Relaxed structures from a DFT study of an adlayer of EtCp on Al/Ni-terminated NiAl(110)

They can include metastable forms and reference structures, such as a clean host or a free molecule. Learned potentials proposed many of the starting structures, and made any amorphous part.

A slab (Al56C49H63Ni56), relaxed in rev-vdW-DF2 with the first 56 atoms held:
224
Lattice="14.112 0 0 -4.704 11.6418 0 0 0 25" pbc="T T F"
Ni 0 0 6
Ni 7.056 0 6
Al 4.704 0.832 6
Al 11.76 0.832 6
Ni 2.352 1.663 6
Ni 9.408 1.663 6
Al 0 2.495 6
Al 7.056 2.495 6
Ni 4.704 3.326 6
Ni 11.76 3.326 6
Al 2.352 4.158 6
Al 9.408 4.158 6
Ni 0 4.989 6
Ni 7.056 4.989 6
Al -2.352 5.821 6
Al 4.704 5.821 6
Ni 2.352 6.652 6
Ni 9.408 6.652 6
Al 0 7.484 6
Al 7.056 7.484 6
Ni -2.352 8.316 6
Ni 4.704 8.316 6
Al 2.352 9.147 6
Al 9.408 9.147 6
Ni 0 9.979 6
Ni 7.056 9.979 6
Al -2.352 10.81 6
Al 4.704 10.81 6
Ni 3.528 0 8.037
Ni 10.584 0 8.037
Al 1.176 0.832 8.037
Al 8.232 0.832 8.037
Ni 5.88 1.663 8.037
Ni 12.936 1.663 8.037
Al 3.528 2.495 8.037
Al 10.584 2.495 8.037
Ni 1.176 3.326 8.037
Ni 8.232 3.326 8.037
Al -1.176 4.158 8.037
Al 5.88 4.158 8.037
Ni 3.528 4.989 8.037
Ni 10.584 4.989 8.037
Al 1.176 5.821 8.037
Al 8.232 5.821 8.037
Ni -1.176 6.652 8.037
Ni 5.88 6.652 8.037
Al 3.528 7.484 8.037
Al 10.584 7.484 8.037
Ni 1.176 8.316 8.037
Ni 8.232 8.316 8.037
Al -1.176 9.147 8.037
Al 5.88 9.147 8.037
Ni -3.528 9.979 8.037
Ni 3.528 9.979 8.037
Al 1.176 10.81 8.037
Al 8.232 10.81 8.037
Al 11.715 0.855 10.029
Al 7.013 2.52 10.029
Al 2.309 4.183 10.026
Al 11.714 5.843 10.03
Al 7.013 7.509 10.028
Al 2.308 9.171 10.028
Al -2.395 10.835 10.028
Ni 7.047 0.041 10.108
Ni 14.085 0.027 10.056
Al 4.705 0.88 10.054
Ni 2.342 1.702 10.109
Ni 9.38 1.69 10.061
Al 0.001 2.543 10.052
Ni 4.676 3.353 10.052
Ni 11.749 3.363 10.11
Al 9.409 4.204 10.052
Ni -0.028 5.017 10.058
Ni 7.048 5.032 10.103
Al 4.704 5.869 10.051
Ni 2.34 6.692 10.109
Ni 9.38 6.679 10.055
Al -0.001 7.532 10.053
Ni 4.677 8.343 10.057
Ni -2.362 8.356 10.106
Al 9.408 9.195 10.053
Ni -0.025 10.008 10.058
Ni 7.044 10.018 10.113
Al 4.703 10.857 10.052
Ni 3.473 0.029 11.879
Ni 12.883 1.692 11.876
Ni 8.178 3.361 11.878
Ni 3.473 5.018 11.878
Ni -1.236 6.682 11.876
Ni 8.177 8.343 11.878
Ni 3.473 10.009 11.877
Ni 10.594 0.056 12.045
Ni 5.894 1.738 12.049
Ni 1.197 3.394 12.042
Ni 5.896 6.717 12.043
Ni 1.189 8.378 12.047
Ni -3.511 10.044 12.045
Al 5.806 4.206 12.138
Ni 10.589 5.049 12.051
Al 10.511 7.527 12.148
Al 1.101 0.878 12.154
Al 8.21 0.892 12.215
Al 3.512 2.546 12.207
Al 10.515 2.534 12.164
Al -1.197 4.213 12.206
Al 1.1 5.866 12.156
Al 8.214 5.873 12.21
Al 3.51 7.536 12.206
Al -1.192 9.201 12.207
Al 5.803 9.189 12.159
Al 1.107 10.857 12.156
Al 8.214 10.863 12.209
H 6.054 11.482 13.849
H 6.129 1.578 13.897
H 1.425 3.239 13.864
H 10.772 4.839 13.879
H 6.133 6.555 13.877
H 1.377 8.172 13.868
H -3.29 9.864 13.87
C 10.064 0.713 14.024
C 0.674 4.061 14.028
C 5.377 7.37 14.04
C 0.645 9.01 14.037
C -4.042 10.683 14.041
C 5.348 2.366 14.061
C 10.033 5.669 14.05
H 3.667 0.947 14.248
H -1.041 2.706 14.267
H 8.286 4.335 14.29
H 3.662 6.01 14.278
H -1.105 7.692 14.277
H 8.352 9.325 14.272
H 3.573 11.106 14.3
C 8.684 0.472 14.397
C 3.988 1.982 14.388
C -0.691 3.733 14.384
C 8.663 5.354 14.41
C 4.014 7.037 14.396
C -0.726 8.709 14.398
C 8.703 10.352 14.389
C 0.993 0.22 14.785
C 10.487 1.855 14.774
H 11.509 2.21 14.837
C 5.622 3.548 14.826
C 1.008 5.242 14.768
H 1.997 5.683 14.832
C 10.381 6.845 14.791
C 5.702 8.563 14.766
H 6.691 9.005 14.837
C 1.006 10.181 14.781
H 2.006 10.595 14.848
H 1.983 0.66 14.853
H 6.585 4.045 14.899
H -2.736 7.275 14.853
C 8.344 1.41 15.41
C 3.508 2.886 15.364
C -1.117 4.664 15.364
C 8.25 6.294 15.387
C 3.579 7.979 15.36
C -1.128 9.647 15.382
C 8.274 11.283 15.369
C -0.101 0.56 15.617
C 4.505 3.84 15.64
C -0.083 5.583 15.605
C 9.297 7.203 15.625
C 4.606 8.908 15.594
C -0.072 10.542 15.623
C 9.444 2.246 15.653
H 7.394 1.447 15.942
H 2.538 2.837 15.859
H 12.033 4.66 15.877
H 7.289 6.306 15.901
H 2.615 7.978 15.869
H -2.087 9.661 15.9
H 7.311 11.278 15.879
H 9.814 4.256 16.324
H 5.321 0.767 16.432
H 0.449 2.486 16.406
H 0.546 7.472 16.419
H 9.945 9.092 16.418
H 5.232 10.802 16.398
C -0.095 1.58 16.718
C 4.439 4.854 16.745
H 3.523 5.462 16.654
H 5.279 5.563 16.656
C -0.066 6.602 16.706
C 9.324 8.232 16.716
C 4.611 9.938 16.685
C -0.027 11.563 16.722
C 9.586 3.265 16.751
H 3.592 10.332 16.832
H 3.672 0.345 16.881
H 12.984 1.904 16.93
H -1.085 6.99 16.872
H 8.309 8.632 16.879
H 7.477 3.694 17.092
H 10.471 2.993 17.357
C 8.366 3.385 17.661
H 1.579 0.718 17.829
H 1.497 5.637 17.893
H 10.879 7.262 17.908
H 6.153 8.978 17.902
H 1.496 10.548 17.919
C 0.536 1.025 18.005
C 0.469 6.01 18.02
C 9.856 7.65 18.035
C 5.123 9.354 18.011
C 0.481 10.958 18.04
C 4.452 4.195 18.133
H 8.133 2.425 18.151
H 3.586 3.526 18.255
H 5.361 3.592 18.276
H 4.494 8.512 18.337
H -0.015 0.142 18.363
H 8.538 4.134 18.448
H -0.153 5.164 18.351
H 9.224 6.817 18.379
H -0.172 10.135 18.37
H 5.215 0.075 18.837
H 0.534 1.782 18.805
H 0.476 6.767 18.82
H 9.877 8.417 18.825
H 5.12 10.116 18.805
H 4.412 4.954 18.929

A slab (Al56C49H63Ni56), relaxed in rev-vdW-DF2 with the first 56 atoms held:
224
Lattice="14.112 0 0 -4.704 11.6418 0 0 0 25" pbc="T T F"
Ni 0 0 6
Ni 7.056 0 6
Al 4.704 0.832 6
Al 11.76 0.832 6
Ni 2.352 1.663 6
Ni 9.408 1.663 6
Al 0 2.495 6
Al 7.056 2.495 6
Ni 4.704 3.326 6
Ni 11.76 3.326 6
Al 2.352 4.158 6
Al 9.408 4.158 6
Ni 0 4.989 6
Ni 7.056 4.989 6
Al -2.352 5.821 6
Al 4.704 5.821 6
Ni 2.352 6.652 6
Ni 9.408 6.652 6
Al 0 7.484 6
Al 7.056 7.484 6
Ni -2.352 8.316 6
Ni 4.704 8.316 6
Al 2.352 9.147 6
Al 9.408 9.147 6
Ni 0 9.979 6
Ni 7.056 9.979 6
Al -2.352 10.81 6
Al 4.704 10.81 6
Ni 3.528 0 8.037
Ni 10.584 0 8.037
Al 1.176 0.832 8.037
Al 8.232 0.832 8.037
Ni 5.88 1.663 8.037
Ni 12.936 1.663 8.037
Al 3.528 2.495 8.037
Al 10.584 2.495 8.037
Ni 1.176 3.326 8.037
Ni 8.232 3.326 8.037
Al -1.176 4.158 8.037
Al 5.88 4.158 8.037
Ni 3.528 4.989 8.037
Ni 10.584 4.989 8.037
Al 1.176 5.821 8.037
Al 8.232 5.821 8.037
Ni -1.176 6.652 8.037
Ni 5.88 6.652 8.037
Al 3.528 7.484 8.037
Al 10.584 7.484 8.037
Ni 1.176 8.316 8.037
Ni 8.232 8.316 8.037
Al -1.176 9.147 8.037
Al 5.88 9.147 8.037
Ni -3.528 9.979 8.037
Ni 3.528 9.979 8.037
Al 1.176 10.81 8.037
Al 8.232 10.81 8.037
Al 11.716 0.855 10.028
Al 7.011 2.517 10.031
Ni 4.676 3.351 10.05
Al 2.31 4.183 10.026
Al 11.714 5.842 10.03
Al 7.015 7.51 10.028
Al 2.307 9.169 10.029
Al -2.393 10.835 10.03
Ni 7.046 0.037 10.11
Ni 14.085 0.025 10.051
Al 4.706 0.877 10.053
Ni 2.345 1.704 10.104
Ni 9.38 1.69 10.062
Al 0.001 2.542 10.051
Ni 11.749 3.362 10.112
Al 9.409 4.203 10.052
Ni -0.027 5.015 10.058
Ni 7.049 5.032 10.101
Al 4.704 5.868 10.051
Ni 2.34 6.69 10.113
Ni 9.384 6.68 10.056
Al -0.002 7.53 10.051
Ni 4.678 8.341 10.056
Ni -2.361 8.355 10.105
Al 9.41 9.195 10.055
Ni -0.025 10.005 10.062
Ni 7.046 10.017 10.114
Al 4.704 10.857 10.05
Ni 3.477 0.033 11.879
Ni 12.885 1.69 11.877
Ni 8.175 3.361 11.876
Ni 3.475 5.014 11.878
Ni -1.234 6.681 11.876
Ni 8.18 8.342 11.88
Ni 3.477 10.007 11.875
Ni 10.598 0.056 12.041
Ni 1.2 3.391 12.04
Ni 5.901 6.716 12.041
Ni 1.184 8.367 12.045
Ni -3.511 10.053 12.048
Al 1.103 0.879 12.138
Ni 5.884 1.729 12.053
Al 5.808 4.202 12.133
Ni 10.59 5.044 12.052
Al 8.207 0.894 12.211
Al 3.515 2.543 12.208
Al 10.513 2.532 12.166
Al -1.195 4.209 12.207
Al 1.098 5.861 12.16
Al 8.219 5.873 12.209
Al 3.511 7.535 12.206
Al 10.518 7.528 12.152
Al -1.195 9.207 12.212
Al 5.803 9.189 12.158
Al 1.112 10.849 12.166
Al 8.216 10.861 12.209
H 1.326 8.126 13.844
H 6.065 11.504 13.838
H 6.086 1.538 13.899
H 1.457 3.254 13.869
H 10.752 4.81 13.875
H 6.144 6.552 13.872
H -3.267 9.894 13.9
C 10.073 0.738 14.006
C 0.697 4.067 14.027
C 10.029 5.656 14.046
C 5.386 7.365 14.036
C 0.648 9.011 14.02
C 5.314 2.338 14.063
C -4.052 10.678 14.067
H 8.386 9.251 14.242
H 3.61 0.938 14.266
H -1.003 2.697 14.277
H 8.258 4.358 14.296
H 3.68 5.994 14.271
H -1.163 7.798 14.301
H 3.587 11.132 14.291
C 8.697 0.496 14.389
C 3.953 1.967 14.406
C -0.663 3.727 14.39
C 8.656 5.369 14.414
C 4.023 7.024 14.387
C -0.734 8.796 14.4
C 8.699 10.289 14.38
C 0.917 0.218 14.834
C 10.498 1.883 14.751
H 11.52 2.241 14.803
C 5.607 3.519 14.823
C 1.017 5.263 14.75
H 2.003 5.71 14.814
C 10.405 6.823 14.786
H -2.7 7.225 14.848
C 5.705 8.556 14.767
H 6.693 8.999 14.838
C 1.095 10.144 14.768
H 2.127 10.469 14.832
H 1.877 0.717 14.912
H 6.577 4.004 14.885
C 8.36 1.435 15.402
C 3.492 2.88 15.383
C -1.099 4.666 15.357
C 8.268 6.316 15.395
C 3.584 7.961 15.356
C -1.052 9.74 15.414
C 8.207 11.192 15.352
C 13.902 0.506 15.637
C 9.46 2.273 15.637
C 4.502 3.826 15.645
C -0.076 5.601 15.584
C 9.335 7.201 15.629
C 4.607 8.893 15.595
C 0.066 10.554 15.653
H 7.232 11.143 15.836
H 7.413 1.469 15.938
H 2.526 2.845 15.886
H 12.051 4.659 15.869
H 7.31 6.345 15.915
H 2.619 7.955 15.863
H -1.998 9.793 15.951
H 5.168 0.919 16.317
H 9.847 4.278 16.312
H 0.541 7.499 16.386
H 10.03 9.078 16.407
H 5.14 10.829 16.372
H 0.51 2.268 16.633
H 3.544 5.467 16.65
H 5.301 5.553 16.633
C -0.292 1.52 16.743
H 12.873 2.082 16.678
C 9.607 3.289 16.737
C 4.455 4.853 16.739
C -0.069 6.629 16.677
C 9.395 8.233 16.717
C 4.604 9.921 16.689
C 0.233 11.572 16.748
H -1.09 7.014 16.836
H 8.39 8.655 16.887
H 3.567 10.237 16.898
H 2.837 0.377 17.118
H 7.5 3.736 17.07
H 10.486 3.006 17.347
H 1.125 11.292 17.341
C 8.385 3.42 17.642
C 3.731 0.059 17.675
H 6.285 9.081 17.805
H 1.494 5.681 17.877
H 10.94 7.236 17.9
C 0.463 6.048 17.997
C 9.927 7.647 18.033
C 5.239 9.378 17.979
C -0.209 0.862 18.129
H 8.142 2.463 18.131
C 4.477 4.212 18.135
H 0.731 0.302 18.247
H -1.207 10.743 18.167
H 13.073 0.154 18.275
H 3.604 3.557 18.278
H 5.38 3.598 18.276
H -0.155 5.2 18.329
H 4.697 8.49 18.339
H 8.56 4.168 18.428
H 9.28 6.829 18.388
H 3.919 0.807 18.459
H 0.462 6.809 18.792
H 9.97 8.417 18.819
H 5.227 10.137 18.775
H -0.261 1.619 18.927
H 4.457 4.982 18.921

A slab (Al56C49H63Ni56), relaxed in rev-vdW-DF2 with the first 56 atoms held:
224
Lattice="14.112 0 0 -4.704 11.6418 0 0 0 25" pbc="T T F"
Ni 0 0 6
Ni 7.056 0 6
Al 4.704 0.832 6
Al 11.76 0.832 6
Ni 2.352 1.663 6
Ni 9.408 1.663 6
Al 0 2.495 6
Al 7.056 2.495 6
Ni 4.704 3.326 6
Ni 11.76 3.326 6
Al 2.352 4.158 6
Al 9.408 4.158 6
Ni 0 4.989 6
Ni 7.056 4.989 6
Al -2.352 5.821 6
Al 4.704 5.821 6
Ni 2.352 6.652 6
Ni 9.408 6.652 6
Al 0 7.484 6
Al 7.056 7.484 6
Ni -2.352 8.316 6
Ni 4.704 8.316 6
Al 2.352 9.147 6
Al 9.408 9.147 6
Ni 0 9.979 6
Ni 7.056 9.979 6
Al -2.352 10.81 6
Al 4.704 10.81 6
Ni 3.528 0 8.037
Ni 10.584 0 8.037
Al 1.176 0.832 8.037
Al 8.232 0.832 8.037
Ni 5.88 1.663 8.037
Ni 12.936 1.663 8.037
Al 3.528 2.495 8.037
Al 10.584 2.495 8.037
Ni 1.176 3.326 8.037
Ni 8.232 3.326 8.037
Al -1.176 4.158 8.037
Al 5.88 4.158 8.037
Ni 3.528 4.989 8.037
Ni 10.584 4.989 8.037
Al 1.176 5.821 8.037
Al 8.232 5.821 8.037
Ni -1.176 6.652 8.037
Ni 5.88 6.652 8.037
Al 3.528 7.484 8.037
Al 10.584 7.484 8.037
Ni 1.176 8.316 8.037
Ni 8.232 8.316 8.037
Al -1.176 9.147 8.037
Al 5.88 9.147 8.037
Ni -3.528 9.979 8.037
Ni 3.528 9.979 8.037
Al 1.176 10.81 8.037
Al 8.232 10.81 8.037
Ni 14.084 0.025 10.049
Al 11.718 0.857 10.026
Al 7.01 2.515 10.03
Al 2.311 4.183 10.027
Al 11.715 5.843 10.029
Al 7.015 7.508 10.029
Al 2.308 9.17 10.028
Al -2.397 10.832 10.031
Ni 7.045 0.035 10.111
Al 4.705 0.877 10.052
Ni 2.345 1.705 10.101
Ni 9.38 1.689 10.058
Al 0 2.542 10.051
Ni 4.679 3.353 10.056
Ni 11.748 3.364 10.113
Al 9.406 4.203 10.051
Ni -0.027 5.015 10.056
Ni 7.048 5.029 10.105
Al 4.705 5.868 10.055
Ni 2.342 6.69 10.114
Ni 9.382 6.679 10.061
Al 0 7.53 10.05
Ni 4.677 8.341 10.051
Ni -2.362 8.352 10.11
Al 9.41 9.192 10.053
Ni -0.028 10.005 10.062
Ni 7.049 10.019 10.104
Al 4.705 10.857 10.051
Ni 3.471 0.034 11.876
Ni 12.883 1.688 11.878
Ni 8.174 3.353 11.876
Ni 3.475 5.015 11.88
Ni -1.228 6.68 11.875
Ni 8.18 8.348 11.879
Ni 3.477 10.005 11.877
Ni 10.608 0.064 12.04
Ni 1.197 3.389 12.041
Ni 10.592 5.04 12.044
Ni 5.896 6.726 12.047
Ni 1.189 8.371 12.04
Al 1.104 0.875 12.133
Ni 5.887 1.718 12.052
Al 5.806 9.194 12.138
Ni -3.524 10.044 12.053
Al 8.213 0.882 12.206
Al 3.515 2.546 12.209
Al 10.506 2.534 12.16
Al -1.194 4.208 12.205
Al 5.813 4.201 12.15
Al 1.099 5.862 12.157
Al 8.212 5.88 12.212
Al 3.512 7.534 12.208
Al 10.52 7.522 12.165
Al -1.201 9.208 12.211
Al 1.105 10.848 12.166
Al 8.218 10.858 12.208
H 10.736 4.8 13.843
H 1.361 8.175 13.837
H 6.053 1.488 13.875
H 1.438 3.224 13.872
H 6.139 6.565 13.898
H -3.323 9.851 13.898
H 6.158 11.567 13.869
C 10.102 0.737 14.027
C 5.327 2.33 14.047
C 0.68 4.036 14.037
C 10.054 5.684 14.019
C 0.664 9.048 14.006
C 5.354 7.348 14.064
C -4.094 10.651 14.062
H 3.679 5.921 14.24
H 3.561 1.024 14.292
H -1.027 2.665 14.268
H 8.248 4.462 14.298
H -1.116 7.797 14.29
H 8.312 9.254 14.266
H 3.698 11.01 14.276
C 8.743 0.397 14.39
C 3.953 2.037 14.412
C -0.684 3.695 14.385
C 8.673 5.462 14.397
C 3.993 6.958 14.379
C -0.712 8.804 14.388
C 8.657 10.282 14.405
C 0.905 0.191 14.821
C 10.423 1.934 14.75
H 11.409 2.381 14.815
C 5.696 3.498 14.789
C 0.998 5.226 14.769
H 1.985 5.67 14.841
C 10.496 6.817 14.77
H -2.586 7.148 14.834
C 5.618 8.53 14.831
C 1.086 10.195 14.751
H 2.107 10.554 14.804
H 1.875 0.675 14.882
H 6.7 3.906 14.852
H 6.579 9.03 14.908
C 8.306 1.337 15.357
C 3.56 2.981 15.393
C -1.124 4.631 15.354
C 8.35 6.404 15.412
C 3.502 7.861 15.351
C -1.051 9.742 15.401
C 8.198 11.196 15.382
C -0.2 0.499 15.643
C 9.329 2.271 15.585
C 4.623 3.871 15.629
C -0.102 5.562 15.596
C 4.493 8.818 15.636
C 0.048 10.582 15.636
C 9.464 7.223 15.653
H 2.527 7.812 15.836
H 7.344 1.33 15.868
H 2.601 3.006 15.911
H 12.022 4.625 15.86
H 7.403 6.453 15.948
H -1.999 9.775 15.936
H 7.231 11.163 15.885
H 5.14 0.946 16.31
H 9.862 9.228 16.319
H 9.939 4.173 16.384
H 5.314 5.747 16.415
H 0.435 7.496 16.377
H 12.958 2.145 16.645
H 0.602 2.224 16.633
H 5.218 10.574 16.636
C -0.246 1.527 16.737
C 9.335 3.3 16.677
C 4.675 4.902 16.719
C -0.107 6.59 16.69
C 9.627 8.24 16.749
C 4.411 9.831 16.742
H 3.468 10.398 16.673
C 0.193 11.599 16.736
H 8.312 3.679 16.839
H 3.669 5.325 16.882
H -1.143 6.91 16.893
H 2.79 0.407 17.063
H 7.526 8.689 17.107
H 10.515 7.959 17.347
H 1.07 11.316 17.348
C 3.673 0.092 17.637
C 8.416 8.373 17.669
H 1.563 5.741 17.817
H 10.907 2.36 17.872
H 6.209 3.903 17.913
C 9.874 2.722 17.995
C 5.196 4.314 18.039
C 0.517 6.043 17.984
C -0.23 0.886 18.133
C 4.484 9.171 18.128
H -1.276 10.778 18.129
H 8.179 7.416 18.162
H 5.419 8.605 18.249
H 13.005 0.236 18.273
H 0.669 0.269 18.277
H 9.261 1.87 18.329
H -0.032 5.157 18.34
H 3.649 8.469 18.269
H 3.848 0.842 18.422
H 4.546 3.497 18.387
H 8.601 9.122 18.453
H 9.87 3.483 18.791
H 5.234 5.084 18.825
H 0.503 6.802 18.781
H -0.25 1.657 18.919
H 4.433 9.928 18.926
